Relaxed structures from a DFT study of these cases:
- N on O's site with added H near the interface of amorphous HfO2 on amorphous In3GaZn2O8
- N on O's site near the interface of amorphous HfO2 on amorphous In3GaZn2O8

They can include metastable forms and reference structures, such as a clean host or a free molecule. Learned potentials proposed many of the starting structures, and made any amorphous part.

A periodic cell (Ga10HHf40In30NO159Zn20), relaxed in r2SCAN:
261
Lattice="11 0 0 0 11 0 0 0 26.6804" pbc="T T T"
O 4.329 5.74 0.323
In 1.704 9.262 0.262
O 5.051 0.009 0.506
Ga 0.821 4.086 0.736
O 3.452 8.264 0.715
In 9.601 1.849 0.937
O 10.485 5.396 0.898
Zn 5.032 1.876 1.081
O 0.377 7.793 1.125
O 6.978 5.302 1.414
Zn 6.877 7.394 1.424
O 7.397 9.661 1.469
O 8.826 7.341 1.589
In 9.587 9.391 1.78
O 0.549 2.622 1.905
O 0.67 10.223 1.894
In 1.846 0.968 2.01
O 1.918 5.05 1.975
In 4.831 9.51 1.957
In 3.631 6.503 2.102
Zn 7.187 0.422 2.276
In 8.852 5.254 2.324
O 9.204 0.414 2.445
O 3.544 2.164 2.416
Zn 5.892 4.129 2.446
Ga 0.704 6.45 2.395
O 6.405 2.287 2.482
O 5.353 7.608 2.745
O 9.115 3.197 2.759
O 3.097 10.416 2.93
Zn 3.006 3.795 3.308
O 2.088 7.333 3.278
O 4.572 5.024 3.468
O 5.75 10.714 3.52
O 10.472 5.914 3.648
In 1.506 9.241 3.676
Zn 4.216 0.857 3.849
O 10.222 9.101 3.883
Zn 7.698 2.465 3.957
In 10.966 3.415 3.982
O 0.678 1.3 4.24
O 7.842 5.615 4.229
In 9.904 0.173 4.454
In 9.164 7.376 4.608
In 5.726 6.587 4.668
O 1.827 3.972 4.79
O 7.224 8.112 4.833
O 7.949 0.703 4.902
In 6.587 9.954 5.321
O 3.492 1.405 5.484
O 9.751 3.69 5.631
O 7.003 3.112 5.672
O 3.809 6.933 5.67
O 1.784 9.241 5.724
Ga 8.045 4.666 5.868
In 1.512 1.183 6.225
In 2.597 5.285 6.216
O 4.698 9.735 6.296
O 6.292 5.529 6.38
O 10.552 0.09 6.451
O 9.794 7.889 6.508
Ga 3.315 8.494 6.529
Zn 0.143 9.183 6.756
Ga 4.151 0.42 6.938
In 7.587 1.426 6.916
Zn 5.456 3.567 6.881
O 7.473 10.346 7.193
O 5.538 1.542 7.418
O 3.799 4.248 7.515
O 8.779 5.303 7.484
O 0.998 5.588 7.455
In 10.57 4.021 7.642
O 0.782 2.303 7.903
N 2.596 0.233 7.952
Ga 9.132 7.04 7.955
O 9.002 2.367 8.059
Zn 6.344 6.052 8.195
O 2.901 8.084 8.285
H 1.357 10.352 8.266
In 10.253 0.666 8.501
O 0.5 9.842 8.607
O 6.31 4.046 8.812
O 7.535 7.555 8.781
Zn 1.507 6.774 8.947
In 7.105 9.701 9.113
Zn 2.209 1.778 9.262
O 10.438 7.052 9.275
Zn 5.474 1.314 9.422
In 4.282 4.439 9.57
In 2.941 9.76 9.613
O 7.339 1.087 9.709
In 8.016 3.365 9.745
O 9.161 9.995 9.708
O 5.074 10.365 9.671
O 10.059 4.248 9.783
O 4.02 2.41 9.898
O 5.295 6.391 9.864
O 2.63 5.678 10.251
Ga 10.523 8.783 10.289
O 10.472 1.177 10.485
O 1.348 8.184 10.656
O 2.378 0.38 10.828
Ga 9.827 5.893 10.776
In 7.046 7.057 11.005
O 1.694 2.933 11.177
O 8.028 5.245 11.171
In 3.819 7.119 11.195
O 6.776 9.1 11.222
In 8.597 0.541 11.277
O 9.214 7.636 11.353
In 10.645 3.018 11.536
O 3.676 9.094 11.633
Ga 5.272 10.111 11.646
O 8.525 2.679 11.735
Zn 0.793 0.375 11.847
In 3.581 1.893 11.929
O 4.088 4.085 12.07
In 2.047 4.758 12.114
O 10.792 9.708 12.109
O 10.895 5.225 12.173
O 5.485 0.897 12.272
O 5.47 6.739 12.581
In 1.362 8.364 12.774
Zn 8.081 4.181 12.901
O 10.841 1.514 13.134
In 9.145 8.787 13.122
O 8.135 10.726 13.091
O 2.611 6.601 13.151
Ga 5.034 5.068 13.268
O 2.657 1.01 13.609
O 5.267 9.851 13.704
O 6.431 4.051 13.816
O 10.749 7.496 13.865
O 1.255 3.929 13.97
Zn 5.905 8.03 14.027
O 7.757 7.696 14.102
Hf 6.385 0.452 14.253
Zn 3.417 10.368 14.344
O 9.215 4.586 14.413
Hf 10.991 5.582 14.375
Zn 9.785 0.708 14.652
Hf 1.196 2.025 14.689
O 2.273 8.772 14.654
O 4.329 5.297 14.985
O 5.205 1.939 15.122
Hf 3.153 6.997 15.342
O 8.092 0.478 15.425
O 0.487 10.932 15.369
Zn 8.31 6.709 15.597
O 10.441 2.418 15.66
O 4.907 7.978 15.692
Hf 5.82 3.906 15.794
O 1.505 5.921 15.827
O 2.461 2.37 16.24
O 5.866 10.772 16.195
O 10.02 5.954 16.254
O 3.125 10.713 16.294
O 7.485 2.829 16.405
Hf 9.275 3.859 16.431
O 6.932 5.478 16.388
Hf 1.37 9.744 16.673
Hf 4.338 1.206 16.863
O 7.652 7.959 17.057
Hf 5.825 8.949 17.218
Hf 7.797 0.939 17.345
O 2.51 7.838 17.279
O 4.641 3.426 17.359
O 10.807 8.299 17.374
O 0.155 4.118 17.591
Hf 0.662 6.429 17.656
O 9.488 10.701 17.671
Hf 2.038 3.328 17.918
O 9.257 2.101 18.248
O 8.639 4.67 18.208
O 5.944 1.29 18.326
Hf 9.053 8.823 18.34
Hf 7.085 6.033 18.356
O 5.314 7.405 18.443
O 4.497 9.921 18.532
O 7.234 10.042 18.536
O 1.296 10.682 18.471
O 3.368 1.885 18.684
O 2.196 5.201 18.719
O 0.906 2.149 19.13
Hf 10.495 0.58 19.234
Hf 5.239 3.012 19.45
Hf 10.06 3.698 19.433
O 5.986 4.827 19.351
Hf 3.605 8.165 19.371
O 10.687 5.887 19.5
O 8.352 7.206 19.496
O 1.49 7.735 19.738
O 10.017 9.499 20.003
Hf 5.909 10.72 20.048
Hf 2.506 0.682 20.097
O 6.832 2.449 20.504
Hf 1.53 5.794 20.64
O 4.521 1.054 20.736
O 9.83 1.957 20.706
O 8.717 4.516 20.727
O 3.626 6.599 20.66
O 2.724 9.716 20.737
O 5.095 9.058 20.921
O 0.641 0.193 21.009
O 0.49 4.008 21.039
O 4.276 3.704 21.135
Hf 9.296 6.36 21.144
Hf 0.705 9.085 21.195
O 7.342 10.685 21.393
O 2.297 1.937 21.717
O 0.102 6.993 21.881
Hf 7.492 3.495 21.993
Hf 0.316 2.155 22.085
O 8.027 7.622 22.092
Hf 4.394 5.504 22.216
O 6.406 5.211 22.38
O 2.256 5.648 22.536
Hf 3.907 9.142 22.594
Hf 4.146 2.16 22.653
Hf 8.206 9.535 22.665
O 1.962 8.572 22.824
O 10.221 9.407 22.796
O 4.181 0.043 23.113
O 8.85 5.374 23.081
O 6.185 2.371 23.247
O 8.897 2.618 23.272
O 4.803 7.373 23.276
O 4.028 4.062 23.62
O 0.598 0.68 23.724
O 0.435 3.26 23.813
Hf 7.247 6.598 23.801
Hf 1.343 6.876 23.825
O 8.61 10.928 24.248
O 7.262 8.659 24.26
Hf 9.721 4.209 24.536
O 3.207 1.848 24.558
Hf 7.517 1.708 24.672
Hf 10.499 10.256 24.691
O 6.121 0.196 24.913
O 10.919 5.917 24.899
O 3.741 9.204 24.852
O 5.746 5.792 24.995
O 2.792 6.306 25.049
O 0.573 8.509 25.239
Hf 4.113 0.126 25.26
Hf 1.168 1.895 25.273
O 8.04 3.513 25.487
O 8.388 6.277 25.49
Hf 3.851 4.312 25.592
Hf 4.475 7.383 25.59
Hf 7.263 9.898 26.075
O 10.828 0.573 26.199
O 10.59 3.128 26.189
O 9.272 9.153 26.212
O 5.281 3.142 26.344
O 2.158 3.513 26.28
Zn 6.746 4.68 26.295
Hf 10.014 7.116 26.348
O 2.369 0.318 26.504
O 7.914 0.968 26.628
O 6.029 8.291 26.55

A periodic cell (Ga10HHf40In30NO159Zn20), relaxed in r2SCAN:
261
Lattice="11 0 0 0 11 0 0 0 26.6804" pbc="T T T"
O 4.345 5.735 0.321
In 1.713 9.258 0.253
O 5.063 0.019 0.498
Ga 0.837 4.089 0.74
O 3.459 8.264 0.71
In 9.617 1.851 0.935
O 10.497 5.398 0.891
Zn 5.071 1.892 1.065
O 0.382 7.803 1.135
O 6.989 5.301 1.415
Zn 6.887 7.388 1.427
O 7.407 9.666 1.469
O 8.835 7.347 1.606
In 9.599 9.397 1.778
O 0.58 2.62 1.914
In 4.855 9.514 1.943
O 0.685 10.238 1.884
In 1.889 0.973 1.96
O 1.931 5.067 1.964
In 3.639 6.508 2.094
Zn 7.206 0.431 2.273
In 8.87 5.245 2.314
O 9.222 0.417 2.442
O 3.571 2.185 2.387
Ga 0.719 6.458 2.404
O 6.424 2.303 2.478
Zn 5.914 4.148 2.485
O 9.144 3.193 2.75
O 5.355 7.614 2.744
O 3.12 10.431 2.907
Zn 3.026 3.796 3.305
O 2.103 7.347 3.287
O 4.579 5.044 3.483
O 5.77 10.723 3.511
O 10.478 5.919 3.641
In 1.522 9.263 3.649
Zn 4.242 0.878 3.821
Zn 7.726 2.473 3.947
O 10.232 9.114 3.893
In 10.997 3.403 3.993
O 7.843 5.612 4.21
O 0.694 1.294 4.286
In 9.924 0.186 4.456
In 9.148 7.374 4.564
In 5.707 6.611 4.679
O 1.842 4.026 4.766
O 7.218 8.119 4.819
O 7.972 0.706 4.89
In 6.594 9.963 5.315
O 3.529 1.449 5.447
O 9.764 3.681 5.621
O 7.029 3.121 5.654
O 3.796 6.98 5.724
O 1.763 9.338 5.707
Ga 8.062 4.671 5.848
In 1.559 1.081 6.248
In 2.603 5.293 6.229
O 4.7 9.765 6.293
O 6.299 5.542 6.367
O 10.541 0.066 6.495
O 9.784 7.817 6.477
Ga 3.28 8.564 6.525
Zn 0.066 9.174 6.663
Ga 4.233 0.503 6.9
In 7.654 1.436 6.9
Zn 5.488 3.595 6.877
O 7.48 10.356 7.18
O 5.617 1.597 7.408
O 3.826 4.271 7.518
O 8.772 5.26 7.485
O 0.999 5.556 7.472
In 10.57 3.986 7.646
N 2.713 0.329 7.939
O 0.801 2.277 7.896
Ga 9.133 6.995 7.945
O 9.055 2.34 8.068
Zn 6.341 6.065 8.184
O 2.708 8.207 8.274
In 10.341 0.639 8.524
H 1.253 9.097 8.513
O 0.368 9.516 8.651
O 6.33 4.082 8.824
O 7.545 7.553 8.764
Zn 1.458 6.692 9.006
In 7.14 9.694 9.099
Zn 2.237 1.842 9.248
O 10.396 6.96 9.293
Zn 5.515 1.371 9.411
In 3.057 9.939 9.533
In 4.309 4.459 9.579
O 7.367 1.162 9.734
In 8.029 3.347 9.749
O 9.154 10.021 9.724
O 5.159 10.418 9.652
O 10.058 4.213 9.801
O 5.26 6.45 9.831
O 4.051 2.434 9.914
O 2.644 5.654 10.249
Ga 10.494 8.718 10.291
O 10.511 1.154 10.494
O 1.294 8.025 10.738
O 2.376 0.431 10.82
Ga 9.8 5.86 10.794
In 7.013 7.047 10.993
O 1.705 2.958 11.175
O 8 5.233 11.176
In 3.752 7.171 11.165
O 6.789 9.097 11.218
In 8.617 0.545 11.281
O 9.183 7.621 11.355
In 10.664 3.002 11.549
O 3.682 9.156 11.533
Ga 5.3 10.124 11.641
O 8.556 2.673 11.764
Zn 0.81 0.34 11.861
In 3.587 1.912 11.938
O 4.082 4.089 12.089
In 2.045 4.771 12.128
O 10.772 9.693 12.102
O 10.881 5.218 12.192
O 5.491 0.908 12.28
O 5.423 6.761 12.555
In 1.299 8.331 12.808
Zn 8.073 4.168 12.908
O 10.85 1.49 13.139
In 9.104 8.784 13.11
O 8.12 10.726 13.089
O 2.606 6.604 13.171
Ga 5.021 5.094 13.268
O 2.654 1.009 13.607
O 5.248 9.849 13.688
O 6.42 4.079 13.819
O 10.693 7.486 13.897
O 1.247 3.923 13.976
Zn 5.879 8.028 14.017
O 7.726 7.687 14.102
Hf 6.377 0.449 14.251
Zn 3.402 10.364 14.338
O 9.197 4.583 14.429
Hf 10.972 5.569 14.386
Zn 9.78 0.706 14.655
Hf 1.191 2.019 14.693
O 2.252 8.772 14.658
O 4.324 5.305 14.994
O 5.204 1.942 15.121
Hf 3.143 6.994 15.346
O 8.086 0.477 15.425
O 0.481 10.933 15.378
Zn 8.302 6.706 15.593
O 10.434 2.419 15.66
O 4.893 7.984 15.689
Hf 5.813 3.909 15.792
O 1.493 5.92 15.831
O 2.459 2.368 16.242
O 5.855 10.767 16.188
O 10.008 5.947 16.27
O 3.12 10.712 16.292
O 7.476 2.827 16.409
Hf 9.265 3.854 16.442
O 6.929 5.475 16.397
Hf 1.365 9.742 16.675
Hf 4.333 1.205 16.859
O 7.648 7.957 17.057
Hf 5.821 8.946 17.214
Hf 7.794 0.938 17.345
O 2.506 7.837 17.285
O 4.635 3.43 17.36
O 10.803 8.297 17.377
O 0.152 4.114 17.597
Hf 0.653 6.426 17.659
O 9.486 10.7 17.672
Hf 2.037 3.327 17.919
O 9.255 2.099 18.248
O 8.631 4.664 18.222
O 5.941 1.288 18.321
Hf 9.049 8.822 18.34
Hf 7.08 6.032 18.36
O 5.31 7.402 18.44
O 4.494 9.919 18.531
O 7.231 10.043 18.533
O 1.295 10.679 18.474
O 3.366 1.883 18.683
O 2.194 5.201 18.72
O 0.906 2.146 19.133
Hf 10.494 0.578 19.234
Hf 5.238 3.011 19.445
Hf 10.059 3.696 19.438
O 5.982 4.829 19.359
Hf 3.6 8.163 19.364
O 10.684 5.885 19.505
O 8.351 7.205 19.498
O 1.486 7.734 19.74
O 10.016 9.498 20.004
Hf 5.908 10.718 20.046
Hf 2.506 0.679 20.095
O 6.833 2.448 20.5
Hf 1.53 5.793 20.64
O 4.523 1.055 20.733
O 9.828 1.955 20.708
O 8.723 4.516 20.739
O 3.625 6.6 20.658
O 2.724 9.713 20.736
O 5.097 9.057 20.919
O 0.641 0.192 21.01
O 0.494 4.006 21.04
O 4.277 3.703 21.132
Hf 9.298 6.363 21.146
Hf 0.705 9.084 21.195
O 7.343 10.685 21.391
O 2.3 1.935 21.715
O 0.104 6.993 21.885
Hf 7.491 3.492 21.991
Hf 0.319 2.154 22.081
O 8.03 7.627 22.094
Hf 4.4 5.505 22.209
O 6.413 5.213 22.379
O 2.262 5.649 22.535
Hf 4.15 2.162 22.647
Hf 3.909 9.142 22.59
Hf 8.206 9.54 22.667
O 1.964 8.574 22.826
O 10.221 9.409 22.798
O 4.189 0.042 23.109
O 8.858 5.383 23.089
O 6.187 2.372 23.247
O 8.897 2.623 23.276
O 4.804 7.373 23.274
O 4.032 4.066 23.615
O 0.602 0.68 23.721
O 0.439 3.261 23.811
Hf 7.256 6.6 23.802
Hf 1.35 6.876 23.824
O 7.265 8.662 24.264
O 8.614 10.933 24.251
Hf 9.728 4.211 24.537
O 3.211 1.849 24.55
Hf 7.518 1.717 24.678
Hf 10.503 10.259 24.69
O 6.131 0.196 24.907
O 10.926 5.92 24.9
O 3.749 9.206 24.852
O 5.756 5.795 24.993
O 2.799 6.309 25.052
O 0.578 8.509 25.24
Hf 4.125 0.129 25.252
Hf 1.175 1.9 25.264
O 8.055 3.518 25.496
O 8.394 6.289 25.497
Hf 3.862 4.312 25.586
Hf 4.484 7.384 25.585
Hf 7.271 9.902 26.075
O 10.839 0.578 26.196
O 10.607 3.132 26.193
O 9.28 9.156 26.215
O 5.304 3.133 26.306
O 2.174 3.509 26.282
Zn 6.751 4.682 26.297
Hf 10.025 7.117 26.35
O 2.379 0.317 26.494
O 7.92 0.972 26.632
O 6.033 8.296 26.559

A periodic cell (Ga10HHf40In30NO159Zn20, charge +1, net moment 1 μB), relaxed in r2SCAN:
261
Lattice="11 0 0 0 11 0 0 0 26.6804" pbc="T T T"
O 4.314 5.745 0.339
In 1.715 9.262 0.263
O 5.043 0.016 0.531
Ga 0.826 4.102 0.713
O 3.458 8.266 0.743
In 9.608 1.843 0.935
O 10.502 5.409 0.908
Zn 5.017 1.88 1.077
O 0.394 7.792 1.123
O 6.955 5.323 1.431
Zn 6.893 7.425 1.43
O 7.409 9.646 1.475
O 8.845 7.349 1.612
In 9.605 9.404 1.799
O 0.535 2.648 1.877
O 0.689 10.208 1.916
In 1.826 0.969 2.002
O 1.912 5.023 2.031
In 4.84 9.509 1.969
In 3.645 6.508 2.122
Zn 7.199 0.43 2.221
In 8.839 5.282 2.305
O 3.518 2.17 2.418
Zn 5.881 4.114 2.429
Ga 0.713 6.461 2.388
O 9.214 0.42 2.484
O 6.351 2.264 2.545
O 9.064 3.216 2.731
O 5.37 7.608 2.775
O 3.114 10.426 2.95
Zn 2.993 3.803 3.309
O 2.093 7.322 3.307
O 4.566 5.008 3.487
O 5.791 10.712 3.538
O 10.514 5.861 3.657
In 1.546 9.244 3.722
Zn 4.265 0.88 3.787
In 10.913 3.508 3.872
O 10.266 9.091 3.903
Zn 7.709 2.401 3.967
O 0.642 1.355 4.119
O 7.907 5.626 4.247
In 9.964 0.148 4.518
In 5.788 6.569 4.658
In 9.231 7.378 4.661
O 1.833 3.796 4.902
O 7.275 8.099 4.88
O 8.023 0.689 4.974
In 6.645 9.957 5.32
O 3.487 1.383 5.447
O 9.844 3.659 5.638
O 7.083 3.086 5.7
O 3.868 6.893 5.686
O 1.861 9.202 5.774
Ga 8.107 4.643 5.856
In 1.522 1.769 5.96
In 2.647 5.273 6.231
O 4.722 9.74 6.309
O 6.326 5.5 6.368
O 10.818 0.154 6.471
O 9.883 7.954 6.545
Ga 3.382 8.447 6.537
Ga 4.215 0.444 6.852
Zn 5.521 3.587 6.869
Zn 0.299 9.202 6.919
In 7.635 1.419 6.998
O 7.479 10.337 7.211
O 5.553 1.553 7.393
O 8.838 5.317 7.444
O 1.034 5.553 7.45
O 3.819 4.176 7.495
H 1.939 10.926 7.514
In 10.588 4.016 7.681
O 0.976 2.316 7.908
Ga 9.163 7.058 7.94
N 2.745 0.264 8.045
O 9.145 2.324 8.061
Zn 6.373 6.047 8.182
O 2.898 8.084 8.285
In 10.342 0.559 8.519
O 6.347 4.06 8.79
O 7.553 7.532 8.757
O 0.502 9.736 8.825
Zn 1.501 6.725 8.966
In 7.042 9.636 9.095
O 10.447 7.01 9.276
Zn 5.445 1.274 9.412
Zn 2.15 1.865 9.412
In 4.321 4.426 9.556
O 5.029 10.352 9.629
O 7.327 1.222 9.654
In 8.04 3.357 9.745
In 2.657 9.69 9.664
O 9.067 10.023 9.712
O 10.073 4.233 9.788
O 5.294 6.389 9.842
O 4.014 2.399 9.898
O 2.658 5.628 10.226
Ga 10.515 8.791 10.238
O 10.482 1.182 10.481
O 1.382 8.046 10.691
O 2.344 0.415 10.813
Ga 9.828 5.894 10.777
In 7.034 7.033 11.017
O 1.68 2.927 11.14
In 8.555 0.555 11.226
O 8.036 5.233 11.163
In 3.797 7.131 11.162
O 6.707 9.066 11.192
O 9.197 7.643 11.32
In 10.63 3.01 11.581
O 3.61 9.112 11.617
Ga 5.215 10.101 11.598
O 8.524 2.671 11.748
Zn 0.769 0.365 11.877
In 3.62 1.9 11.966
O 4.077 4.059 12.081
In 2.046 4.755 12.1
O 10.822 9.668 12.062
O 5.491 0.879 12.23
O 10.899 5.215 12.163
O 5.438 6.734 12.56
In 1.351 8.319 12.794
Zn 8.072 4.179 12.904
O 8.117 10.709 13.039
O 10.834 1.502 13.147
In 9.14 8.788 13.091
O 2.618 6.574 13.155
Ga 5.009 5.073 13.272
O 2.646 0.987 13.587
O 5.246 9.844 13.678
O 6.417 4.055 13.794
O 1.249 3.9 13.936
O 10.722 7.475 13.858
Zn 5.898 8.03 14.007
O 7.749 7.676 14.061
Hf 6.389 0.424 14.235
Zn 3.411 10.348 14.348
O 9.223 4.561 14.404
Hf 10.99 5.563 14.377
Zn 9.79 0.706 14.674
Hf 1.203 2.006 14.704
O 2.265 8.75 14.662
O 4.331 5.284 14.998
O 5.208 1.919 15.093
O 8.096 0.423 15.408
Hf 3.156 6.982 15.358
O 0.499 10.927 15.365
Zn 8.306 6.71 15.575
O 10.45 2.412 15.667
O 4.912 7.971 15.678
Hf 5.833 3.886 15.778
O 1.501 5.899 15.824
O 2.473 2.377 16.234
O 10.013 5.94 16.248
O 5.867 10.76 16.184
O 3.123 10.711 16.29
O 7.495 2.793 16.376
Hf 9.267 3.85 16.434
O 6.958 5.448 16.376
Hf 1.372 9.73 16.677
Hf 4.35 1.198 16.855
O 7.654 7.943 17.044
Hf 5.827 8.935 17.212
Hf 7.802 0.913 17.332
O 4.674 3.399 17.348
O 2.513 7.823 17.278
O 10.811 8.284 17.369
O 0.147 4.108 17.595
Hf 0.655 6.411 17.654
O 9.496 10.684 17.663
Hf 2.029 3.315 17.921
O 9.252 2.082 18.248
O 8.633 4.648 18.214
O 5.955 1.272 18.323
Hf 7.082 6.019 18.348
Hf 9.054 8.807 18.336
O 5.314 7.389 18.431
O 4.501 9.907 18.527
O 7.238 10.025 18.528
O 1.299 10.667 18.471
O 3.372 1.877 18.678
O 2.195 5.187 18.716
O 0.905 2.132 19.128
Hf 10.493 0.565 19.235
O 5.987 4.816 19.35
Hf 5.247 2.998 19.446
Hf 10.054 3.683 19.438
Hf 3.609 8.152 19.37
O 10.684 5.879 19.5
O 8.346 7.191 19.491
O 1.494 7.725 19.738
O 10.019 9.484 20
Hf 5.913 10.706 20.044
Hf 2.511 0.67 20.091
O 6.835 2.438 20.509
Hf 1.53 5.785 20.638
O 4.526 1.039 20.735
O 9.831 1.945 20.708
O 8.723 4.507 20.742
O 3.628 6.584 20.656
O 2.727 9.705 20.737
O 5.095 9.045 20.919
O 0.645 0.183 21.008
O 0.497 3.995 21.032
O 4.288 3.691 21.138
Hf 9.293 6.358 21.143
Hf 0.709 9.075 21.193
O 7.346 10.675 21.391
O 2.305 1.925 21.715
O 0.101 6.987 21.882
Hf 7.487 3.489 21.996
Hf 0.325 2.147 22.077
O 8.025 7.622 22.096
Hf 4.395 5.494 22.211
O 6.407 5.208 22.388
O 2.258 5.641 22.535
Hf 3.91 9.135 22.593
Hf 4.15 2.151 22.652
Hf 8.208 9.534 22.669
O 1.964 8.565 22.826
O 10.221 9.409 22.802
O 4.19 0.033 23.124
O 8.847 5.382 23.093
O 6.186 2.363 23.261
O 8.889 2.616 23.281
O 4.806 7.37 23.284
O 4.032 4.055 23.621
O 0.604 0.677 23.73
O 0.437 3.256 23.805
Hf 7.244 6.597 23.803
Hf 1.346 6.87 23.821
O 7.266 8.658 24.269
O 8.606 10.926 24.269
Hf 9.724 4.202 24.529
O 3.213 1.844 24.566
Hf 7.514 1.712 24.685
Hf 10.505 10.257 24.693
O 6.121 0.196 24.937
O 10.918 5.917 24.902
O 3.727 9.2 24.871
O 5.741 5.791 25.009
O 2.794 6.304 25.053
O 0.575 8.508 25.244
Hf 4.114 0.121 25.267
Hf 1.172 1.901 25.268
O 8.047 3.512 25.503
O 8.382 6.287 25.511
Hf 3.865 4.319 25.59
Hf 4.47 7.383 25.599
Hf 7.275 9.888 26.071
O 10.832 0.579 26.207
O 10.594 3.136 26.18
O 9.284 9.156 26.227
O 2.167 3.525 26.277
Zn 6.768 4.702 26.3
Hf 10.024 7.125 26.341
O 5.293 3.159 26.371
O 2.369 0.321 26.516
O 6.026 8.298 26.559
O 7.902 0.967 26.665
